Relaxed structures from a DFT study of the reaction O-H* + MoO2Cl2 → O-MoO2Cl* + HCl (first ligand exchange) on amorphous InGaZnO4 with 6.9 OH per nm²

They can include metastable forms and reference structures, such as a clean host or a free molecule. Learned potentials proposed many of the starting structures, and made any amorphous part.

A slab (Cl2Ga12H14In12MoO57Zn12), relaxed in r2SCAN+rVV10 with the first 49 atoms held:
110
Lattice="10.829 0 0 0.3179 10.7511 0 0 0 27.5" pbc="T T F"
H 6.159 1.301 6.038
H 9.985 6.903 6
O 6.706 1.677 6.732
H 1.831 8.44 6.737
O 10.09 6.826 6.95
O 8.868 9.608 7.05
H 6.772 5.285 7.134
O 2.513 8.651 7.381
H 3.297 10.146 7.561
Zn 3.717 7.121 7.902
Zn 6.086 3.032 8.03
O 6.423 4.947 7.963
O 2.601 5.678 8.016
In 7.698 0.346 8.124
Zn 0.766 6.134 8.088
Ga 9.493 8.29 8.071
O 3.888 10.652 8.162
O 5.386 7.717 8.442
O 4.489 2.702 9.114
O 0.259 7.92 9.051
O 1.716 3.176 9.243
Zn 1.709 9.127 9.236
Ga 4.83 9.322 9.173
O 7.258 2.042 9.269
In 2.622 1.39 9.402
H 9.552 5.044 9.396
O 10.501 5.272 9.447
O 6.345 10.305 9.376
O 8.415 7.617 9.45
In 3.377 4.463 9.578
In 6.727 6.307 9.645
O 9.246 10.389 9.787
O 0.994 0.127 9.881
O 3.435 8.629 10.243
In 5.629 1.426 10.6
O 8.09 4.944 10.619
O 4.987 5.459 10.582
Ga 10.218 0.599 10.681
O 9.913 2.411 10.734
Zn 8.079 2.971 10.749
In 10.23 7.105 10.838
In 7.68 9.351 10.783
In 0.573 3.853 10.89
O 3.678 0.929 11.12
O 2.184 5.177 11.183
Zn 4.381 7.154 11.381
O 6.287 7.765 11.385
O 6.467 2.804 11.964
Zn 2.419 8.977 11.968
O 0.565 8.506 11.878
O 6.593 0.079 11.974
O 1.536 2.364 12.129
O 10.402 5.54 12.211
Zn 5.668 4.569 12.284
Ga 8.68 4.981 12.428
O 8.764 8.327 12.439
O 9.964 0.348 12.522
Ga 2.894 1.194 12.87
O 3.298 7.312 12.901
Ga 7.114 7.542 13.081
Ga 10.281 9.341 13.075
O 8.921 3.322 13.213
O 7.184 5.718 13.201
In 2.292 5.423 13.276
O 3.048 10.107 13.328
In 10.756 2.179 13.465
In 6.505 1.239 13.609
O 4.234 4.577 13.621
O 4.435 1.658 13.898
Zn 4.082 8.591 14.159
O 6.001 8.551 14.158
O 1.641 1.34 14.467
O 0.944 4.049 14.555
Ga 4.741 3.265 14.772
O 1.293 6.573 14.801
O 10.797 9.631 14.822
O 6.595 2.906 15.003
Ga 8.386 3.331 15.006
O 7.382 0.038 15.128
H 1.828 7.292 15.211
Zn 1.888 10.301 15.196
O 9.713 2.079 15.428
O 8.404 7.871 15.384
Ga 7.088 9.129 15.517
O 9.086 4.863 15.683
O 2.84 8.653 15.686
Zn 9.218 0.294 15.756
Ga 0.207 5.339 15.779
In 1.553 2.571 16.107
Cl 5.952 5.993 16.181
Zn 10.319 8.395 16.208
O 3.654 3.182 16.293
Ga 8.443 6.383 16.484
H 3.175 8.502 16.584
H 3.799 3.892 16.933
O 10.301 6.673 16.929
O 1.429 0.681 17.013
O 0.991 4.278 17.203
O 6.351 8.961 17.239
O 9.912 9.984 17.348
H 5.791 9.709 17.479
H 0.694 0.449 17.594
O 4.094 7.838 18.049
H 9.23 9.908 18.021
H 0.574 4.339 18.066
O 7.718 6.723 18.192
Mo 5.634 7.241 18.45
H 8.353 7.061 18.832
Cl 5.079 5.176 19.3
O 6.074 8.062 19.85

A slab (Cl2Ga12H14In12MoO57Zn12), relaxed in r2SCAN+rVV10 with the first 49 atoms held:
110
Lattice="10.829 0 0 0.3179 10.7511 0 0 0 27.5" pbc="T T F"
H 6.159 1.301 6.038
H 9.985 6.903 6
O 6.706 1.677 6.732
H 1.831 8.44 6.737
O 10.09 6.826 6.95
O 8.868 9.608 7.05
H 6.772 5.285 7.134
O 2.513 8.651 7.381
H 3.297 10.146 7.561
Zn 3.717 7.121 7.902
Zn 6.086 3.032 8.03
O 6.423 4.947 7.963
O 2.601 5.678 8.016
In 7.698 0.346 8.124
Zn 0.766 6.134 8.088
Ga 9.493 8.29 8.071
O 3.888 10.652 8.162
O 5.386 7.717 8.442
O 4.489 2.702 9.114
O 0.259 7.92 9.051
O 1.716 3.176 9.243
Zn 1.709 9.127 9.236
Ga 4.83 9.322 9.173
O 7.258 2.042 9.269
In 2.622 1.39 9.402
H 9.552 5.044 9.396
O 10.501 5.272 9.447
O 6.345 10.305 9.376
O 8.415 7.617 9.45
In 3.377 4.463 9.578
In 6.727 6.307 9.645
O 9.246 10.389 9.787
O 0.994 0.127 9.881
O 3.435 8.629 10.243
In 5.629 1.426 10.6
O 8.09 4.944 10.619
O 4.987 5.459 10.582
Ga 10.218 0.599 10.681
O 9.913 2.411 10.734
Zn 8.079 2.971 10.749
In 10.23 7.105 10.838
In 7.68 9.351 10.783
In 0.573 3.853 10.89
O 3.678 0.929 11.12
O 2.184 5.177 11.183
Zn 4.381 7.154 11.381
O 6.287 7.765 11.385
O 6.467 2.804 11.964
Zn 2.419 8.977 11.968
O 0.566 8.503 11.881
O 6.585 0.074 11.975
O 1.529 2.358 12.117
O 10.399 5.538 12.213
Zn 5.66 4.566 12.29
Ga 8.679 4.974 12.431
O 8.766 8.322 12.435
O 9.967 0.342 12.521
Ga 2.891 1.196 12.858
O 3.303 7.324 12.907
Ga 7.121 7.526 13.072
Ga 10.281 9.338 13.083
O 8.917 3.309 13.206
O 7.182 5.703 13.219
In 2.3 5.438 13.278
O 3.055 10.108 13.328
In 10.759 2.17 13.462
In 6.518 1.254 13.603
O 4.256 4.626 13.666
O 4.452 1.703 13.803
O 5.997 8.477 14.182
Zn 4.084 8.615 14.174
O 1.647 1.343 14.457
O 0.986 4.053 14.547
Ga 4.729 3.252 14.757
O 1.283 6.591 14.805
O 10.817 9.626 14.823
O 7.461 0.032 15.047
O 6.592 2.927 15.031
Ga 8.394 3.334 15.001
H 1.83 7.28 15.248
Zn 1.906 10.303 15.183
O 9.727 2.098 15.43
O 8.412 7.862 15.362
Ga 7.118 9.156 15.463
O 9.104 4.89 15.626
O 2.838 8.641 15.719
Zn 9.259 0.309 15.777
Ga 0.226 5.328 15.767
In 1.58 2.571 16.105
Zn 10.351 8.412 16.234
O 3.653 3.234 16.278
O 4.641 0.277 16.406
Ga 8.537 6.407 16.486
H 3.179 8.679 16.623
O 1.445 0.674 16.992
O 10.335 6.676 16.953
H 4.068 2.851 17.068
O 6.279 8.967 17.119
O 0.923 4.24 17.194
O 9.917 9.985 17.348
H 0.757 0.443 17.628
O 7.141 6.525 17.633
H 6.526 8.115 17.566
H 9.234 9.947 18.027
Mo 5.193 10.499 18.003
H 0.517 4.302 18.061
H 7.155 5.959 18.408
O 3.953 9.447 18.451
Cl 4.226 1.725 19.063
Cl 7.164 10.601 19.313

A slab (Cl2Ga12H14In12MoO57Zn12), relaxed in r2SCAN+rVV10 with the first 49 atoms held:
110
Lattice="10.829 0 0 0.3179 10.7511 0 0 0 27.5" pbc="T T F"
H 6.159 1.301 6.038
H 9.985 6.903 6
O 6.706 1.677 6.732
H 1.831 8.44 6.737
O 10.09 6.826 6.95
O 8.868 9.608 7.05
H 6.772 5.285 7.134
O 2.513 8.651 7.381
H 3.297 10.146 7.561
Zn 3.717 7.121 7.902
Zn 6.086 3.032 8.03
O 6.423 4.947 7.963
O 2.601 5.678 8.016
In 7.698 0.346 8.124
Zn 0.766 6.134 8.088
Ga 9.493 8.29 8.071
O 3.888 10.652 8.162
O 5.386 7.717 8.442
O 4.489 2.702 9.114
O 0.259 7.92 9.051
O 1.716 3.176 9.243
Zn 1.709 9.127 9.236
Ga 4.83 9.322 9.173
O 7.258 2.042 9.269
In 2.622 1.39 9.402
H 9.552 5.044 9.396
O 10.501 5.272 9.447
O 6.345 10.305 9.376
O 8.415 7.617 9.45
In 3.377 4.463 9.578
In 6.727 6.307 9.645
O 9.246 10.389 9.787
O 0.994 0.127 9.881
O 3.435 8.629 10.243
In 5.629 1.426 10.6
O 8.09 4.944 10.619
O 4.987 5.459 10.582
Ga 10.218 0.599 10.681
O 9.913 2.411 10.734
Zn 8.079 2.971 10.749
In 10.23 7.105 10.838
In 7.68 9.351 10.783
In 0.573 3.853 10.89
O 3.678 0.929 11.12
O 2.184 5.177 11.183
Zn 4.381 7.154 11.381
O 6.287 7.765 11.385
O 6.467 2.804 11.964
Zn 2.419 8.977 11.968
O 0.567 8.501 11.886
O 6.583 0.075 11.972
O 1.532 2.361 12.118
O 10.4 5.536 12.213
Zn 5.659 4.565 12.294
Ga 8.679 4.971 12.431
O 8.771 8.32 12.432
O 9.974 0.341 12.522
Ga 2.892 1.197 12.857
O 3.3 7.321 12.907
Ga 7.128 7.525 13.067
Ga 10.283 9.337 13.089
O 8.919 3.303 13.203
O 7.184 5.702 13.219
In 2.299 5.437 13.282
O 3.053 10.107 13.331
In 10.761 2.17 13.459
In 6.519 1.258 13.6
O 4.254 4.619 13.67
O 4.45 1.7 13.809
O 6.004 8.483 14.166
Zn 4.095 8.61 14.161
O 1.645 1.345 14.459
O 0.984 4.062 14.548
Ga 4.73 3.249 14.766
O 1.289 6.594 14.821
O 10.828 9.621 14.831
O 7.5 0.017 14.997
O 6.597 2.933 15.024
Ga 8.398 3.331 14.999
Zn 1.91 10.299 15.18
H 1.837 7.279 15.265
O 9.74 2.106 15.435
O 8.411 7.873 15.363
Ga 7.116 9.168 15.452
O 9.1 4.895 15.609
O 2.885 8.66 15.73
Zn 9.266 0.319 15.778
Ga 0.215 5.334 15.771
In 1.575 2.578 16.102
Zn 10.323 8.414 16.237
O 3.648 3.254 16.287
O 4.98 0.599 16.491
Ga 8.507 6.402 16.472
H 3.256 8.669 16.62
O 1.498 0.674 16.991
O 10.304 6.676 16.956
H 4.057 2.855 17.07
O 6.192 9.022 17.068
O 0.908 4.24 17.197
O 9.902 9.994 17.351
O 7.056 6.511 17.543
H 6.338 8.145 17.494
H 0.849 0.442 17.664
H 9.215 9.994 18.026
Mo 5.227 0.012 18.062
H 0.491 4.294 18.059
H 6.952 5.848 18.229
O 6.812 0.334 18.557
Cl 4.215 9.16 19.126
Cl 4.12 1.715 19.198

A slab (Cl2Ga12H14In12MoO57Zn12), relaxed in r2SCAN+rVV10 with the first 49 atoms held:
110
Lattice="10.829 0 0 0.3179 10.7511 0 0 0 27.5" pbc="T T F"
H 6.159 1.301 6.038
H 9.985 6.903 6
O 6.706 1.677 6.732
H 1.832 8.44 6.737
O 10.09 6.826 6.95
O 8.868 9.608 7.05
H 6.772 5.285 7.134
O 2.513 8.651 7.381
H 3.297 10.146 7.561
Zn 3.717 7.121 7.902
Zn 6.086 3.032 8.03
O 6.423 4.947 7.963
O 2.601 5.678 8.016
In 7.698 0.346 8.124
Zn 0.766 6.134 8.088
Ga 9.493 8.29 8.071
O 3.888 10.652 8.162
O 5.386 7.717 8.442
O 4.489 2.702 9.114
O 0.259 7.92 9.051
O 1.716 3.176 9.243
Zn 1.709 9.127 9.236
Ga 4.83 9.322 9.173
O 7.258 2.042 9.269
In 2.622 1.39 9.402
H 9.552 5.044 9.396
O 10.501 5.272 9.447
O 8.415 7.617 9.45
O 6.345 10.305 9.376
In 3.377 4.463 9.578
In 6.727 6.307 9.645
O 9.246 10.39 9.787
O 0.994 0.127 9.881
O 3.435 8.628 10.243
In 5.629 1.426 10.6
O 8.09 4.944 10.619
O 4.987 5.459 10.582
Ga 10.218 0.599 10.681
O 9.913 2.411 10.734
Zn 8.079 2.971 10.749
In 10.23 7.105 10.838
In 7.68 9.351 10.783
In 0.573 3.853 10.89
O 3.678 0.929 11.12
O 2.184 5.177 11.183
Zn 4.381 7.154 11.381
O 6.286 7.765 11.385
O 6.467 2.804 11.964
Zn 2.419 8.978 11.968
O 0.565 8.507 11.878
O 6.6 0.084 11.969
O 1.535 2.363 12.127
O 10.399 5.541 12.212
Zn 5.668 4.567 12.283
Ga 8.675 4.985 12.43
O 8.764 8.324 12.441
O 9.962 0.349 12.521
Ga 2.893 1.191 12.868
O 3.302 7.312 12.903
Ga 7.112 7.548 13.084
Ga 10.276 9.342 13.074
O 8.918 3.325 13.215
O 7.179 5.722 13.21
In 2.297 5.424 13.273
O 3.047 10.105 13.328
In 10.753 2.178 13.46
In 6.512 1.237 13.61
O 4.232 4.563 13.616
O 4.439 1.646 13.896
O 6.005 8.565 14.148
Zn 4.088 8.591 14.166
O 1.636 1.338 14.463
O 0.946 4.048 14.551
Ga 4.731 3.25 14.77
O 1.3 6.576 14.797
O 10.791 9.632 14.82
O 6.593 2.916 15.005
Ga 8.386 3.338 15.008
O 7.394 0.031 15.112
H 1.836 7.294 15.213
Zn 1.885 10.297 15.186
O 9.715 2.089 15.433
O 8.374 7.863 15.416
Ga 7.059 9.14 15.544
O 9.085 4.881 15.672
O 2.833 8.651 15.685
Zn 9.212 0.302 15.759
Ga 0.224 5.34 15.771
In 1.535 2.56 16.108
Cl 5.658 6.039 16.136
Zn 10.329 8.412 16.217
O 3.641 3.162 16.29
Ga 8.51 6.398 16.512
H 3.164 8.531 16.59
H 3.761 3.899 16.903
O 10.338 6.685 16.938
O 1.41 0.67 17.006
O 0.995 4.279 17.197
O 6.282 8.922 17.203
O 9.917 9.994 17.352
H 5.811 9.693 17.536
H 0.678 0.431 17.588
H 9.243 9.906 18.031
H 0.597 4.355 18.068
O 7.592 6.492 18.12
O 3.96 7.782 18.082
Mo 5.443 6.994 18.345
H 8.142 6.82 18.841
O 4.998 5.545 19.07
Cl 6.267 8.144 20.182

A slab (ClGa12H13In12MoO57Zn12), relaxed in r2SCAN+rVV10 with the first 49 atoms held:
108
Lattice="10.829 0 0 0.3179 10.7511 0 0 0 27.5" pbc="T T F"
H 6.159 1.301 6.038
H 9.985 6.903 6
O 6.706 1.677 6.732
H 1.831 8.44 6.737
O 10.09 6.826 6.95
O 8.868 9.608 7.05
H 6.772 5.285 7.134
O 2.513 8.651 7.381
H 3.297 10.146 7.561
Zn 3.717 7.121 7.902
Zn 6.086 3.032 8.03
O 6.423 4.947 7.963
O 2.601 5.678 8.016
In 7.698 0.346 8.124
Zn 0.766 6.134 8.088
Ga 9.493 8.29 8.071
O 3.888 10.652 8.162
O 5.386 7.717 8.442
O 4.489 2.702 9.114
O 0.259 7.92 9.051
O 1.716 3.176 9.243
Zn 1.709 9.127 9.236
Ga 4.83 9.322 9.173
O 7.258 2.042 9.269
In 2.622 1.39 9.402
H 9.552 5.044 9.396
O 10.501 5.272 9.447
O 6.345 10.305 9.376
O 8.415 7.617 9.45
In 3.377 4.463 9.578
In 6.727 6.307 9.645
O 9.246 10.389 9.787
O 0.994 0.127 9.881
O 3.435 8.629 10.243
In 5.629 1.426 10.6
O 8.09 4.944 10.619
O 4.987 5.459 10.582
Ga 10.218 0.599 10.681
O 9.913 2.411 10.734
Zn 8.079 2.971 10.749
In 10.23 7.105 10.838
In 7.68 9.351 10.783
In 0.573 3.853 10.89
O 3.678 0.929 11.12
O 2.184 5.177 11.183
Zn 4.381 7.154 11.381
O 6.287 7.765 11.385
O 6.467 2.804 11.964
Zn 2.419 8.977 11.968
O 0.553 8.525 11.869
O 6.548 0.064 11.98
O 10.445 5.551 12.206
O 1.525 2.346 12.285
Zn 5.7 4.584 12.267
Ga 8.722 4.987 12.419
O 8.758 8.307 12.437
O 9.987 0.368 12.532
Ga 2.902 1.198 12.84
O 3.261 7.345 12.87
Ga 7.114 7.522 13.061
Ga 10.251 9.357 13.056
O 8.971 3.336 13.175
O 7.22 5.702 13.209
In 2.25 5.448 13.279
O 2.96 10.162 13.348
In 6.434 1.246 13.617
O 4.242 4.687 13.576
In 10.786 2.174 13.666
O 4.356 1.73 13.901
Zn 4.122 8.593 14.116
O 6.001 8.36 14.213
O 1.021 4.038 14.619
Ga 4.735 3.361 14.707
O 1.23 6.66 14.781
O 10.659 9.636 14.826
O 1.471 1.28 14.907
O 6.554 2.994 14.906
Ga 8.317 3.455 14.931
O 7.465 10.722 15.086
H 1.875 7.247 15.245
Zn 1.85 10.153 15.172
O 9.418 2.03 15.379
Zn 8.949 0.179 15.617
O 9.152 4.949 15.552
O 2.95 8.596 15.643
O 8.405 8.056 15.738
Ga 6.882 9.087 15.681
Ga 0.25 5.351 15.804
Zn 10.489 8.345 16.249
O 3.833 3.425 16.308
In 1.807 2.686 16.371
H 3.422 8.688 16.483
Ga 8.499 6.394 16.567
H 10.115 2.131 16.72
H 3.955 4.219 16.841
O 10.309 6.643 17.011
O 5.658 8.94 17.005
O 1.326 4.587 17.198
O 0.988 9.545 17.256
O 6.997 5.913 17.401
O 10.809 2.043 17.467
H 6.48 6.694 17.636
H 5.684 9.658 17.646
O 9.429 10.712 17.585
Mo 10.788 0.188 18.136
Cl 2.563 0.985 18.091
H 0.927 4.665 18.071
O 11.13 10.74 19.806

A slab (ClGa12H13In12MoO57Zn12), relaxed in r2SCAN+rVV10 with the first 49 atoms held:
108
Lattice="10.829 0 0 0.3179 10.7511 0 0 0 27.5" pbc="T T F"
H 6.159 1.301 6.038
H 9.985 6.903 6
O 6.706 1.677 6.732
H 1.831 8.44 6.737
O 10.09 6.826 6.95
O 8.868 9.608 7.05
H 6.772 5.285 7.134
O 2.513 8.651 7.381
H 3.297 10.146 7.561
Zn 3.717 7.121 7.902
Zn 6.086 3.032 8.03
O 6.423 4.947 7.963
O 2.601 5.678 8.016
In 7.698 0.346 8.124
Zn 0.766 6.134 8.088
Ga 9.493 8.29 8.071
O 3.888 10.652 8.162
O 5.386 7.717 8.442
O 4.489 2.702 9.114
O 0.259 7.92 9.051
O 1.716 3.176 9.243
Zn 1.709 9.127 9.236
Ga 4.83 9.322 9.173
O 7.258 2.042 9.269
In 2.622 1.39 9.402
H 9.552 5.044 9.396
O 10.501 5.272 9.447
O 6.345 10.305 9.376
O 8.415 7.617 9.45
In 3.377 4.463 9.578
In 6.727 6.307 9.645
O 9.246 10.389 9.787
O 0.994 0.127 9.881
O 3.435 8.629 10.243
In 5.629 1.426 10.6
O 8.09 4.944 10.619
O 4.987 5.459 10.582
Ga 10.218 0.599 10.681
O 9.913 2.411 10.734
Zn 8.079 2.971 10.749
In 10.23 7.105 10.838
In 7.68 9.351 10.783
In 0.573 3.853 10.89
O 3.678 0.929 11.12
O 2.184 5.177 11.183
Zn 4.381 7.154 11.381
O 6.287 7.765 11.385
O 6.467 2.804 11.964
Zn 2.419 8.977 11.968
O 0.562 8.507 11.88
O 6.583 0.071 11.984
O 1.533 2.355 12.116
O 10.397 5.539 12.208
Zn 5.67 4.568 12.289
Ga 8.679 4.976 12.436
O 8.762 8.327 12.442
O 9.962 0.344 12.52
Ga 2.887 1.192 12.863
O 3.302 7.316 12.9
Ga 7.121 7.541 13.069
Ga 10.282 9.34 13.086
O 8.91 3.304 13.194
O 7.183 5.716 13.227
In 2.312 5.424 13.28
O 3.045 10.111 13.32
In 10.756 2.177 13.462
In 6.521 1.262 13.604
O 4.292 4.639 13.69
O 4.439 1.664 13.872
O 5.978 8.45 14.193
Zn 4.066 8.613 14.158
O 1.645 1.347 14.46
O 0.985 4.05 14.531
Ga 4.727 3.24 14.777
O 1.286 6.594 14.765
O 10.776 9.639 14.833
O 6.597 2.937 14.994
Ga 8.397 3.345 15
O 7.346 0.049 15.14
H 1.818 7.297 15.202
Zn 1.848 10.325 15.203
O 9.703 2.073 15.416
O 8.408 7.933 15.436
Ga 7.048 9.146 15.517
O 9.147 4.886 15.585
H 6.078 5.809 15.57
Ga 0.224 5.348 15.745
O 2.816 8.694 15.681
Zn 9.188 0.295 15.767
In 1.56 2.573 16.108
O 3.651 3.194 16.298
Zn 10.302 8.413 16.253
O 6.568 5.896 16.399
Ga 8.466 6.369 16.47
H 3.15 8.597 16.578
H 3.702 4.022 16.804
O 10.314 6.665 16.908
O 1.399 0.688 17.008
O 6.023 8.848 17.08
O 0.987 4.284 17.172
Cl 3.921 6.266 17.41
O 9.944 10.022 17.363
H 0.645 0.462 17.568
Mo 6.015 7.28 17.971
H 0.612 4.392 18.05
H 9.328 9.928 18.093
O 7.735 6.873 18.226
O 5.506 7.566 19.546

A slab (ClGa12H13In12MoO57Zn12), relaxed in r2SCAN+rVV10 with the first 49 atoms held:
108
Lattice="10.829 0 0 0.3179 10.7511 0 0 0 27.5" pbc="T T F"
H 6.159 1.301 6.038
H 9.985 6.903 6
O 6.706 1.677 6.732
H 1.832 8.44 6.737
O 10.09 6.826 6.95
O 8.868 9.608 7.05
H 6.772 5.285 7.134
O 2.513 8.651 7.381
H 3.297 10.146 7.561
Zn 3.717 7.121 7.902
Zn 6.086 3.032 8.03
O 6.423 4.947 7.963
O 2.601 5.678 8.016
In 7.698 0.346 8.124
Zn 0.766 6.134 8.088
Ga 9.493 8.29 8.071
O 3.888 10.652 8.162
O 5.386 7.717 8.442
O 4.489 2.702 9.114
O 0.259 7.92 9.051
O 1.716 3.176 9.243
Zn 1.709 9.127 9.236
Ga 4.83 9.322 9.173
O 7.258 2.042 9.269
In 2.622 1.39 9.402
H 9.552 5.044 9.396
O 10.501 5.272 9.447
O 8.415 7.617 9.45
O 6.345 10.305 9.376
In 3.377 4.463 9.578
In 6.727 6.307 9.645
O 9.246 10.39 9.787
O 0.994 0.127 9.881
O 3.435 8.628 10.243
In 5.629 1.426 10.6
O 8.09 4.944 10.619
O 4.987 5.459 10.582
Ga 10.218 0.599 10.681
O 9.913 2.411 10.734
Zn 8.079 2.971 10.749
In 10.23 7.105 10.838
In 7.68 9.351 10.783
In 0.573 3.853 10.89
O 3.678 0.929 11.12
O 2.184 5.177 11.183
Zn 4.381 7.154 11.381
O 6.286 7.765 11.385
O 6.467 2.804 11.964
Zn 2.419 8.978 11.968
O 0.565 8.508 11.872
O 6.611 0.091 11.971
O 1.532 2.35 12.135
O 10.399 5.543 12.213
Zn 5.671 4.568 12.283
Ga 8.674 4.993 12.431
O 8.766 8.319 12.431
O 9.961 0.346 12.518
Ga 2.888 1.182 12.863
O 3.295 7.315 12.905
Ga 7.11 7.554 13.079
Ga 10.272 9.338 13.068
O 8.909 3.318 13.186
O 7.179 5.727 13.225
In 2.302 5.43 13.279
O 3.034 10.101 13.34
In 10.741 2.175 13.461
In 6.506 1.248 13.61
O 4.228 4.557 13.601
O 4.429 1.639 13.89
O 5.996 8.587 14.109
Zn 4.073 8.536 14.218
O 1.605 1.343 14.493
O 0.969 4.061 14.54
Ga 4.713 3.246 14.758
O 1.285 6.598 14.805
O 10.781 9.628 14.81
O 6.581 2.956 14.997
Ga 8.379 3.35 14.98
O 7.361 0.065 15.147
Zn 1.851 10.296 15.116
H 1.812 7.294 15.256
O 9.691 2.099 15.414
O 8.365 7.919 15.393
Ga 7.017 9.171 15.52
O 9.104 4.919 15.564
Ga 0.211 5.35 15.75
O 2.798 8.715 15.74
Zn 9.189 0.324 15.791
O 4.776 6.593 15.833
In 1.583 2.605 16.106
O 3.664 3.162 16.291
Zn 10.299 8.454 16.257
Ga 8.513 6.418 16.435
H 3.175 8.709 16.628
O 10.29 6.696 16.938
H 3.889 3.827 16.977
O 5.99 8.761 17.003
O 1.299 0.772 17.111
O 0.953 4.303 17.183
Mo 5.289 6.523 17.448
O 9.802 9.998 17.373
O 7.088 6.219 17.557
H 1.894 0.605 17.849
H 6.058 9.343 17.765
H 10.576 10.398 17.793
H 0.546 4.376 18.05
O 4.651 5.034 17.996
Cl 4.022 7.835 18.913

A slab (ClGa12H13In12MoO57Zn12), relaxed in r2SCAN+rVV10 with the first 49 atoms held:
108
Lattice="10.829 0 0 0.3179 10.7511 0 0 0 27.5" pbc="T T F"
H 6.159 1.301 6.038
H 9.985 6.903 6
O 6.706 1.677 6.732
H 1.831 8.44 6.737
O 10.09 6.826 6.95
O 8.868 9.608 7.05
H 6.772 5.285 7.134
O 2.513 8.651 7.381
H 3.297 10.146 7.561
Zn 3.717 7.121 7.902
Zn 6.086 3.032 8.03
O 6.423 4.947 7.963
O 2.601 5.678 8.016
In 7.698 0.346 8.124
Zn 0.766 6.134 8.088
Ga 9.493 8.29 8.071
O 3.888 10.652 8.162
O 5.386 7.717 8.442
O 4.489 2.702 9.114
O 0.259 7.92 9.051
O 1.716 3.176 9.243
Zn 1.709 9.127 9.236
Ga 4.83 9.322 9.173
O 7.258 2.042 9.269
In 2.622 1.39 9.402
H 9.552 5.044 9.396
O 10.501 5.272 9.447
O 6.345 10.305 9.376
O 8.415 7.617 9.45
In 3.377 4.463 9.578
In 6.727 6.307 9.645
O 9.246 10.389 9.787
O 0.994 0.127 9.881
O 3.435 8.629 10.243
In 5.629 1.426 10.6
O 8.09 4.944 10.619
O 4.987 5.459 10.582
Ga 10.218 0.599 10.681
O 9.913 2.411 10.734
Zn 8.079 2.971 10.749
In 10.23 7.105 10.838
In 7.68 9.351 10.783
In 0.573 3.853 10.89
O 3.678 0.929 11.12
O 2.184 5.177 11.183
Zn 4.381 7.154 11.381
O 6.287 7.765 11.385
O 6.467 2.804 11.964
Zn 2.419 8.977 11.968
O 0.565 8.506 11.879
O 6.616 0.092 11.971
O 1.533 2.35 12.117
O 10.397 5.543 12.214
Zn 5.668 4.568 12.281
Ga 8.672 4.99 12.431
O 8.765 8.324 12.433
O 9.965 0.349 12.522
Ga 2.889 1.179 12.864
O 3.291 7.309 12.902
Ga 7.111 7.555 13.085
Ga 10.272 9.342 13.068
O 8.914 3.313 13.183
O 7.177 5.726 13.224
In 2.298 5.427 13.277
O 3.033 10.096 13.343
In 10.756 2.181 13.458
In 6.505 1.246 13.609
O 4.226 4.553 13.6
O 4.435 1.636 13.889
O 5.984 8.595 14.106
Zn 4.059 8.542 14.209
O 1.639 1.36 14.465
O 0.973 4.054 14.541
Ga 4.712 3.243 14.756
O 1.257 6.602 14.79
O 10.762 9.644 14.821
O 6.583 2.951 15
Ga 8.381 3.337 14.974
O 7.345 0.06 15.16
H 1.797 7.299 15.23
Zn 1.852 10.327 15.167
O 9.694 2.089 15.417
O 8.343 7.885 15.351
Ga 7.017 9.155 15.517
O 9.111 4.906 15.551
Ga 0.21 5.338 15.744
O 2.767 8.688 15.716
Zn 9.186 0.309 15.759
O 4.791 6.585 15.827
In 1.584 2.587 16.111
Zn 10.318 8.42 16.217
O 3.659 3.165 16.287
Ga 8.505 6.4 16.413
H 3.074 8.644 16.63
O 10.277 6.688 16.936
O 1.415 0.7 17.014
H 3.88 3.823 16.978
O 6.162 8.728 17.104
O 0.948 4.29 17.177
O 9.912 10 17.347
Mo 5.299 6.528 17.443
O 7.093 6.186 17.542
H 5.636 9.412 17.529
H 0.667 0.483 17.584
O 4.636 5.06 18.015
H 0.589 4.398 18.061
H 9.27 9.908 18.056
Cl 3.967 7.893 18.807
